Relaxed structures from a DFT study of a proton bound to O at the 180° domain wall on (100) in polar orthorhombic (Pca21) HfO2

They can include metastable forms and reference structures, such as a clean host or a free molecule. Learned potentials proposed many of the starting structures, and made any amorphous part.

The defect with the wall at one place (HHf64O128, charge +1), relaxed in r2SCAN+rVV10:
193
Lattice="5.0433 5.0175 0 -5.0433 5.0175 0 0.0001 -0.3324 41.897" pbc="T T T"
O -1.275 3.876 0.12
O 3.768 3.876 0.12
O -3.837 6.071 0.489
O 1.207 6.071 0.489
Hf -0.187 2.423 1.145
Hf -0.187 7.44 1.145
Hf -2.672 4.75 1.472
Hf 2.371 4.75 1.472
O -1.019 5.845 2.098
O 4.024 5.845 2.099
O 1.087 3.408 2.497
O 1.087 8.425 2.497
O -1.435 3.426 2.731
O -1.435 8.443 2.731
O -3.462 5.796 3.196
O 1.582 5.796 3.197
Hf -0.192 4.805 3.756
Hf 4.852 4.805 3.756
Hf 2.341 2.439 4.087
Hf 2.341 7.456 4.087
O -0.901 1.464 4.658
O -0.901 6.481 4.658
O 1.086 3.825 5.131
O 1.086 8.843 5.131
O -1.441 3.834 5.332
O 3.602 3.834 5.332
O -3.414 6.495 5.848
O 1.629 6.495 5.848
Hf -0.18 2.482 6.37
Hf -0.18 7.499 6.37
Hf -2.697 4.811 6.702
Hf 2.346 4.811 6.702
O -0.885 5.809 7.25
O 4.158 5.809 7.249
O 1.083 3.463 7.766
O 1.084 8.481 7.765
O -1.435 3.457 7.945
O -1.435 8.474 7.946
O -3.395 5.817 8.474
O 1.649 5.817 8.475
Hf -0.18 4.844 8.979
Hf 4.863 4.844 8.978
Hf 2.341 2.503 9.317
Hf 2.341 7.521 9.316
O -0.871 1.528 9.862
O -0.871 6.546 9.862
O -3.957 3.883 10.384
O 1.086 3.884 10.386
O -1.439 3.89 10.557
O 3.604 3.889 10.558
O -3.395 6.56 11.097
O 1.648 6.559 11.097
Hf -0.178 2.529 11.589
Hf -0.177 7.546 11.588
Hf -2.7 4.858 11.927
Hf 2.343 4.859 11.927
O -0.878 0.837 12.475
O -0.877 5.855 12.477
O 1.079 3.51 13.007
O 1.08 8.527 13.001
O -1.438 3.502 13.174
O 3.607 3.504 13.176
O -3.391 5.862 13.712
O 1.651 5.859 13.713
Hf -0.183 4.891 14.201
Hf 4.863 4.891 14.199
Hf 2.336 2.558 14.538
Hf 2.336 7.567 14.539
O -0.872 1.573 15.095
O -0.878 6.589 15.1
O -3.962 3.927 15.607
O 1.081 3.936 15.628
O -1.44 3.936 15.784
O 3.598 3.937 15.801
O 1.636 1.597 16.321
O 1.645 6.604 16.337
Hf -0.181 2.572 16.807
Hf -0.183 7.592 16.817
Hf -2.707 4.917 17.129
Hf 2.335 4.899 17.167
O -0.903 0.898 17.722
O -0.891 5.914 17.727
O 1.079 8.589 18.202
O 1.07 3.549 18.26
O -1.439 3.564 18.392
O 3.604 3.555 18.444
O -3.401 5.906 18.913
O 1.606 5.918 18.956
Hf -0.199 4.936 19.443
Hf 4.865 4.955 19.448
Hf -2.703 2.62 19.689
Hf 2.312 2.58 19.782
O -0.934 1.603 20.334
O -0.911 6.598 20.392
O -3.983 3.904 20.817
O 1.063 3.986 20.894
O -1.469 3.95 21.049
O 3.579 3.979 21.066
O 1.498 1.524 21.461
O 1.575 6.576 21.521
Hf -0.181 2.599 22.073
Hf -0.254 7.673 22.086
H 2.097 7.084 22.17
Hf -2.731 4.931 22.424
Hf 2.307 4.792 22.507
O -1.399 1.291 23.022
O -1.332 6.293 23.076
O 1.235 8.421 23.41
O 1.218 3.377 23.494
O -1.273 3.722 23.683
O 3.758 3.728 23.677
O -3.746 5.87 24.052
O 1.31 5.867 24.054
Hf -2.328 2.243 24.755
Hf -2.35 7.237 24.758
Hf 0.142 4.559 25.077
Hf 0.161 9.576 25.085
O 3.544 5.65 25.646
O -1.521 5.643 25.665
O 1.429 3.211 26.085
O 1.431 8.229 26.066
O -1.09 3.232 26.3
O -1.089 8.248 26.288
O -4.105 5.603 26.756
O 0.939 5.608 26.756
Hf -2.329 4.607 27.368
Hf 2.711 4.607 27.358
Hf 0.18 2.245 27.697
Hf 0.177 7.259 27.693
O -1.626 6.292 28.22
O 3.416 6.292 28.215
O -3.61 3.633 28.701
O 1.435 3.639 28.707
O -1.08 3.634 28.904
O -1.081 8.654 28.898
O 0.895 1.278 29.406
O 0.891 6.297 29.408
Hf -2.344 2.29 29.976
Hf -2.342 7.311 29.978
Hf -4.871 4.621 30.309
Hf 0.173 4.621 30.312
O -1.642 5.613 30.812
O 3.401 5.612 30.811
O 1.433 3.263 31.337
O 1.432 8.281 31.334
O -1.091 3.268 31.519
O -1.091 8.286 31.518
O -4.172 5.627 32.032
O 0.874 5.627 32.032
Hf -2.345 4.648 32.587
Hf 2.699 4.648 32.588
Hf 0.175 2.305 32.924
Hf 0.175 7.323 32.924
O -1.65 6.35 33.428
O 3.393 6.349 33.428
O -3.615 3.692 33.951
O 1.429 3.692 33.952
O -1.089 3.687 34.137
O 3.954 3.687 34.136
O 0.883 1.338 34.648
O 0.882 6.356 34.648
Hf -2.351 2.34 35.202
Hf -2.351 7.357 35.202
Hf -4.869 4.669 35.533
Hf 0.174 4.669 35.533
O -1.633 5.673 36.053
O 3.41 5.673 36.053
O -3.608 3.317 36.567
O 1.435 3.317 36.567
O -1.092 3.326 36.77
O -1.092 8.344 36.77
O 0.896 0.67 37.241
O 0.896 5.688 37.241
Hf -2.347 4.712 37.817
Hf 2.697 4.712 37.817
Hf 0.185 2.345 38.148
Hf 0.185 7.363 38.147
O -1.587 1.355 38.703
O -1.587 6.372 38.703
O -3.614 3.725 39.17
O 1.429 3.725 39.17
O -1.094 3.743 39.404
O 3.949 3.743 39.404
O 1.014 1.304 39.801
O 1.013 6.322 39.801
Hf -2.378 2.401 40.432
Hf 2.665 2.401 40.432
Hf -4.862 4.729 40.759
Hf 0.181 4.728 40.759
O -1.212 1.08 41.411
O -1.212 6.098 41.411
O 1.269 3.275 41.781
O 1.269 8.293 41.78

The defect with the wall at one place (HHf64O128, charge +1), relaxed in r2SCAN+rVV10:
193
Lattice="5.0433 5.0175 0 -5.0433 5.0175 0 0.0001 -0.3324 41.897" pbc="T T T"
O -1.274 3.876 0.117
O 3.769 3.876 0.117
O -3.835 6.062 0.5
O 1.209 6.062 0.5
Hf -0.205 2.396 1.14
Hf -0.205 7.413 1.14
Hf -2.685 4.713 1.476
Hf 2.358 4.713 1.476
O -1.021 5.801 2.098
O 4.022 5.801 2.098
O 1.082 3.348 2.497
O 1.082 8.365 2.497
O -1.448 3.372 2.726
O -1.448 8.39 2.726
O -3.47 5.726 3.205
O 1.573 5.725 3.205
Hf -0.196 4.727 3.756
Hf -0.195 9.745 3.756
Hf 2.338 2.365 4.088
Hf 2.338 7.382 4.088
O -0.911 1.377 4.658
O -0.911 6.394 4.658
O 1.076 3.729 5.134
O 1.076 8.747 5.134
O -1.444 3.737 5.333
O 3.599 3.737 5.333
O -3.414 6.392 5.849
O 1.63 6.392 5.849
Hf -0.187 2.364 6.372
Hf -0.187 7.382 6.372
Hf -2.705 4.699 6.703
Hf 2.338 4.699 6.703
O -0.882 5.681 7.252
O 4.161 5.681 7.252
O 1.084 3.327 7.766
O 1.084 8.345 7.766
O -1.441 3.321 7.945
O -1.441 8.338 7.945
O -3.4 5.673 8.478
O 1.643 5.673 8.479
Hf -0.18 4.686 8.98
Hf -0.18 9.703 8.98
Hf 2.342 2.353 9.319
Hf 2.342 7.37 9.319
O -0.876 1.362 9.863
O -0.876 6.38 9.863
O 1.081 3.709 10.39
O 1.081 8.726 10.389
O -1.438 3.715 10.56
O 3.606 3.715 10.561
O -3.39 6.377 11.1
O 1.653 6.377 11.1
Hf -0.18 2.332 11.591
Hf -0.179 7.349 11.591
Hf -2.702 4.669 11.931
Hf 2.341 4.669 11.931
O -0.867 5.647 12.48
O 4.175 5.647 12.479
O 1.084 3.295 13.009
O 1.085 8.312 13.005
O -1.439 3.287 13.174
O -1.438 8.306 13.175
O -3.39 5.638 13.72
O 1.653 5.635 13.722
Hf -0.177 4.654 14.204
Hf -0.176 9.671 14.202
Hf 2.343 2.33 14.542
Hf 2.343 7.34 14.543
O -0.869 1.331 15.094
O -0.874 6.348 15.097
O 1.081 3.681 15.633
O 1.081 8.693 15.619
O -1.435 3.683 15.786
O 3.602 3.686 15.799
O 1.662 6.346 16.348
O -3.387 6.354 16.334
Hf -0.177 2.296 16.809
Hf -0.181 7.314 16.818
Hf -2.699 4.647 17.142
Hf 2.343 4.636 17.171
O -0.859 5.613 17.719
O 4.169 5.617 17.717
O 1.092 8.285 18.218
O 1.083 3.257 18.259
O -1.432 3.261 18.387
O -1.434 8.267 18.419
O -3.382 5.588 18.947
O 1.648 5.602 19.002
Hf -0.183 4.611 19.45
Hf -0.171 9.63 19.444
Hf 2.363 7.343 19.707
Hf 2.323 2.288 19.769
O -0.868 1.286 20.317
O -0.866 6.293 20.348
O 1.057 8.599 20.846
O 1.065 3.662 20.9
O -1.461 3.604 21.034
O 3.575 3.625 21.036
O -3.397 6.297 21.531
O 1.721 6.314 21.611
Hf -0.194 2.203 22.078
Hf -0.293 7.279 22.084
H 2.041 6.864 22.348
Hf -2.72 4.602 22.419
Hf 2.32 4.446 22.493
O 4.095 5.547 22.967
O -0.926 5.563 22.971
O 1.073 8.169 23.423
O 1.059 3.136 23.505
O -1.464 3.169 23.661
O -1.465 8.181 23.669
O -3.532 5.583 24.086
O 1.523 5.587 24.072
Hf -0.166 4.508 24.724
Hf -0.151 9.537 24.725
Hf 2.306 2.171 25.102
Hf 2.33 7.203 25.088
O -1.32 5.833 25.689
O 3.733 5.834 25.686
O -3.81 3.649 26.063
O 1.229 3.654 26.083
O -1.267 3.372 26.29
O -1.267 8.39 26.283
O 1.296 1.179 26.666
O 1.306 6.202 26.661
Hf -2.339 4.828 27.356
Hf 2.703 4.829 27.352
Hf 0.142 2.512 27.69
Hf 0.141 7.524 27.678
O -1.522 1.425 28.268
O -1.524 6.443 28.266
O -3.62 3.86 28.677
O 1.426 3.864 28.687
O -1.093 3.84 28.907
O 3.951 3.838 28.904
O 0.932 1.472 29.369
O 0.928 6.49 29.367
Hf -2.34 2.467 29.968
Hf 2.707 2.47 29.969
Hf -4.87 4.833 30.298
Hf 0.175 4.833 30.302
O -1.628 5.807 30.83
O 3.414 5.806 30.83
O -3.613 3.447 31.311
O 1.431 3.445 31.316
O -1.086 3.446 31.515
O -1.085 8.465 31.515
O 0.89 0.787 32.016
O 0.892 5.805 32.016
Hf -2.346 4.797 32.583
Hf 2.699 4.796 32.585
Hf 0.172 2.464 32.916
Hf 0.172 7.481 32.916
O -1.639 1.472 33.429
O -1.639 6.49 33.428
O -3.613 3.825 33.943
O 1.43 3.826 33.944
O -1.093 3.821 34.136
O 3.951 3.82 34.136
O 0.882 1.463 34.639
O 0.882 6.48 34.639
Hf -2.345 2.449 35.198
Hf 2.698 2.449 35.198
Hf -4.864 4.787 35.529
Hf 0.179 4.786 35.528
O -1.634 5.777 36.052
O 3.41 5.777 36.052
O -3.608 3.414 36.561
O 1.435 3.414 36.561
O -1.085 3.421 36.766
O -1.085 8.439 36.766
O 0.905 0.758 37.237
O 0.906 5.776 37.237
Hf -2.346 4.785 37.814
Hf 2.697 4.785 37.814
Hf 0.186 2.421 38.145
Hf 0.186 7.439 38.145
O -1.581 1.423 38.694
O -1.581 6.441 38.694
O -3.604 3.776 39.171
O 1.439 3.776 39.171
O -1.091 3.801 39.402
O 3.952 3.801 39.402
O 1.014 1.347 39.799
O 1.014 6.364 39.799
Hf -2.367 2.437 40.425
Hf 2.676 2.437 40.425
Hf -4.847 4.754 40.761
Hf 0.196 4.754 40.761
O -1.217 1.088 41.397
O -1.216 6.106 41.397
O 1.265 3.273 41.782
O 1.265 8.29 41.781

The defect with the wall at one place (HHf64O128, charge +1), relaxed in r2SCAN+rVV10:
193
Lattice="5.0433 5.0175 0 -5.0433 5.0175 0 0.0001 -0.3324 41.897" pbc="T T T"
O -1.276 3.882 0.121
O 3.767 3.882 0.121
O -3.837 6.077 0.488
O 1.207 6.077 0.488
Hf -0.189 2.428 1.144
Hf -0.188 7.445 1.144
Hf -2.673 4.755 1.472
Hf 2.37 4.755 1.472
O -1.019 5.85 2.099
O 4.024 5.85 2.099
O 1.088 3.411 2.496
O 1.088 8.429 2.496
O -1.436 3.43 2.731
O -1.436 8.447 2.731
O -3.462 5.799 3.197
O 1.581 5.799 3.197
Hf -0.191 4.807 3.757
Hf 4.852 4.807 3.757
Hf 2.341 2.441 4.088
Hf 2.341 7.458 4.087
O -0.901 1.465 4.659
O -0.901 6.483 4.659
O 1.086 3.826 5.132
O 1.086 8.844 5.131
O -1.44 3.834 5.334
O 3.603 3.834 5.334
O -3.413 6.495 5.849
O 1.63 6.495 5.849
Hf -0.179 2.481 6.371
Hf -0.179 7.499 6.371
Hf -2.696 4.811 6.704
Hf 2.347 4.811 6.704
O -0.883 5.808 7.252
O 4.161 5.808 7.251
O 1.086 3.461 7.767
O 1.086 8.479 7.766
O -1.433 3.455 7.947
O -1.433 8.472 7.947
O -3.392 5.815 8.477
O 1.652 5.814 8.477
Hf -0.178 4.841 8.981
Hf 4.866 4.841 8.98
Hf 2.344 2.501 9.319
Hf 2.344 7.518 9.319
O -0.868 1.525 9.864
O -0.867 6.543 9.864
O -3.955 3.879 10.387
O 1.088 3.879 10.388
O -1.436 3.886 10.559
O 3.607 3.885 10.559
O -3.39 6.556 11.101
O 1.653 6.555 11.101
Hf -0.175 2.523 11.591
Hf -0.174 7.541 11.591
Hf -2.696 4.853 11.931
Hf 2.347 4.854 11.93
O -0.871 0.829 12.477
O -0.87 5.847 12.478
O 1.083 3.503 13.01
O 1.083 8.52 13.007
O -1.435 3.494 13.175
O 3.609 3.495 13.176
O -3.384 5.853 13.719
O 1.659 5.85 13.72
Hf -0.178 4.882 14.203
Hf 4.866 4.882 14.202
Hf 2.342 2.551 14.541
Hf 2.342 7.562 14.544
O -0.861 1.569 15.094
O -0.866 6.586 15.097
O -3.958 3.92 15.618
O 1.085 3.926 15.631
O -1.437 3.929 15.782
O 3.601 3.932 15.794
O 1.655 1.59 16.337
O 1.661 6.599 16.35
Hf -0.175 2.561 16.808
Hf -0.179 7.58 16.816
Hf -2.697 4.904 17.14
Hf 2.346 4.892 17.169
O -0.876 0.871 17.713
O -0.863 5.885 17.714
O 1.087 8.566 18.221
O 1.078 3.54 18.26
O -1.433 3.54 18.383
O 3.609 3.53 18.414
O -3.373 5.873 18.953
O 1.656 5.891 19.003
Hf -0.188 4.917 19.447
Hf 4.866 4.916 19.442
Hf -2.682 2.619 19.707
Hf 2.322 2.581 19.769
O -0.854 1.606 20.309
O -0.852 6.616 20.339
O -3.983 3.901 20.849
O 1.065 3.981 20.898
O -1.465 3.93 21.017
O 3.57 3.954 21.018
O 1.658 1.618 21.554
O 1.728 6.647 21.63
Hf -0.192 2.562 22.073
Hf -0.288 7.633 22.081
Hf -2.715 4.925 22.412
H 2.05 7.198 22.366
Hf 2.321 4.773 22.482
O -0.908 0.864 22.938
O -0.884 5.895 22.936
O 1.07 8.516 23.43
O 1.052 3.49 23.512
O -1.468 3.537 23.64
O 3.578 3.529 23.651
O -3.426 5.881 24.143
O 1.624 5.895 24.12
Hf -0.206 4.923 24.719
Hf 4.851 4.946 24.723
Hf 2.301 2.544 25.095
Hf -2.728 2.564 25.082
O -0.946 1.576 25.593
O -0.953 6.588 25.591
O -3.98 3.944 26.064
O 1.062 3.951 26.082
O -1.459 3.954 26.293
O 3.587 3.955 26.288
O 1.479 1.514 26.698
O 1.489 6.537 26.691
Hf -0.165 7.64 27.346
Hf -0.168 2.628 27.358
Hf -2.724 4.941 27.688
Hf 2.318 4.941 27.683
O -1.331 1.297 28.298
O -1.333 6.315 28.295
O 1.234 3.48 28.685
O 1.233 8.498 28.679
O -1.267 3.758 28.915
O 3.777 3.756 28.912
O -3.745 5.948 29.279
O 1.295 5.949 29.276
Hf -2.349 2.298 29.966
Hf -2.347 7.318 29.966
Hf 0.142 4.627 30.298
Hf 0.139 9.644 30.294
O -1.518 5.717 30.887
O 3.524 5.716 30.887
O 1.421 3.276 31.295
O 1.42 8.294 31.292
O -1.099 3.301 31.529
O -1.098 8.319 31.529
O -4.111 5.67 31.982
O 0.934 5.671 31.982
Hf -2.341 4.674 32.581
Hf 2.703 4.673 32.583
Hf 0.171 2.306 32.91
Hf 0.17 7.324 32.91
O -1.625 6.347 33.454
O 3.419 6.347 33.455
O -3.618 3.695 33.924
O 1.425 3.695 33.925
O -1.092 3.694 34.141
O 3.952 3.694 34.141
O 0.899 1.336 34.627
O 0.898 6.353 34.627
Hf -2.351 2.351 35.2
Hf -2.351 7.369 35.2
Hf -4.873 4.682 35.526
Hf 0.17 4.682 35.526
O -1.625 5.691 36.06
O 3.418 5.691 36.06
O -3.614 3.333 36.554
O 1.429 3.332 36.555
O -1.096 3.339 36.772
O -1.096 8.357 36.772
O 0.901 0.687 37.232
O 0.901 5.705 37.232
Hf -2.349 4.724 37.816
Hf 2.695 4.724 37.816
Hf 0.182 2.355 38.144
Hf 0.182 7.372 38.144
O -1.585 1.362 38.705
O -1.585 6.38 38.705
O -3.617 3.731 39.164
O 1.427 3.73 39.164
O -1.096 3.752 39.405
O 3.947 3.751 39.405
O 1.014 1.31 39.797
O 1.015 6.327 39.797
Hf -2.379 2.409 40.431
Hf 2.665 2.409 40.431
Hf -4.864 4.736 40.757
Hf 0.18 4.736 40.758
O -1.213 1.088 41.41
O -1.212 6.105 41.41
O 1.267 3.282 41.778
O 1.267 8.299 41.777
